Relaxed crystal structures

SiI4 (Pa-3), relaxed in r2SCAN:
{"group": "Pa-3", "cell": {"a": 12.306}, "sites": [["Si", "8c", 0.1318, 0.1318, 0.1318], ["I", "8c", 0.2462, 0.2462, 0.2462], ["I", "24d", 0.0242, 0.0102, 0.2466]]}

Cs4SiBr3 (I-43m), relaxed in r2SCAN:
{"group": "I-43m", "cell": {"a": 14.443}, "sites": [["Si", "8c", 0.0594, 0.0594, 0.0594], ["Cs", "8c", 0.3479, 0.3479, 0.3479], ["Cs", "24g", 0.1115, 0.1115, 0.355], ["Br", "24g", 0.3637, 0.3637, 0.1023]]}

Rb4SiCl3 (I-43m), relaxed in r2SCAN:
{"group": "I-43m", "cell": {"a": 13.25}, "sites": [["Si", "8c", 0.0647, 0.0647, 0.0647], ["Rb", "8c", 0.342, 0.342, 0.342], ["Rb", "24g", 0.1119, 0.1119, 0.3605], ["Cl", "24g", 0.3638, 0.3638, 0.1037]]}

CsSi (I41/acd), relaxed in r2SCAN:
{"group": "I4_1/acd", "origin": 2, "cell": {"a": 11.415, "c": 18.572}, "sites": [["Cs", "16e", 0.359, 0, 0.25], ["Cs", "16f", 0.3797, 0.6297, 0.125], ["Si", "32g", 0.0564, 0.1601, 0.9207]]}

Cs3SiH3I2 (P3m1), relaxed in r2SCAN:
{"group": "P3m1", "cell": {"a": 6.534, "c": 8.067}, "sites": [["Si", "1a", 0, 0, 0.96], ["H", "3d", 0.8865, 0.1135, 0.0645], ["I", "1c", "2/3", "1/3", 0.3411], ["I", "1b", "1/3", "2/3", 0.677], ["Cs", "1a", 0, 0, 0.4834], ["Cs", "1c", "2/3", "1/3", 0.8222], ["Cs", "1b", "1/3", "2/3", 0.1699]]}

Cs4SiBr3 (P-42m), relaxed in r2SCAN:
{"group": "P-42m", "cell": {"a": 7.284, "c": 28.806}, "sites": [["Si", "4n", 0.1162, 0.1162, 0.0305], ["Cs", "4n", 0.31, 0.31, 0.9353], ["Cs", "4n", 0.2278, 0.2278, 0.1788], ["Cs", "4n", 0.2568, 0.2568, 0.6892], ["Cs", "4n", 0.2483, 0.2483, 0.4356], ["Br", "4n", 0.2696, 0.2696, 0.8136], ["Br", "4n", 0.2425, 0.2425, 0.3074], ["Br", "4n", 0.2517, 0.2517, 0.5626]]}

Cs4SiBr3 (P-42m), relaxed in r2SCAN:
{"group": "P-42m", "cell": {"a": 8.827, "c": 19.426}, "sites": [["Si", "4n", 0.0984, 0.0984, 0.0417], ["Cs", "4n", 0.2184, 0.2184, 0.8609], ["Cs", "4n", 0.2554, 0.2554, 0.1913], ["Cs", "4n", 0.2495, 0.2495, 0.3975], ["Cs", "4n", 0.2505, 0.2505, 0.6186], ["Br", "2g", 0, 0, 0.2825], ["Br", "2h", 0.5, 0.5, 0.2811], ["Br", "4m", 0, 0.5, 0.2763], ["Br", "1c", 0, 0, 0.5], ["Br", "1b", 0.5, 0.5, 0.5], ["Br", "2f", 0.5, 0, 0.5]]}
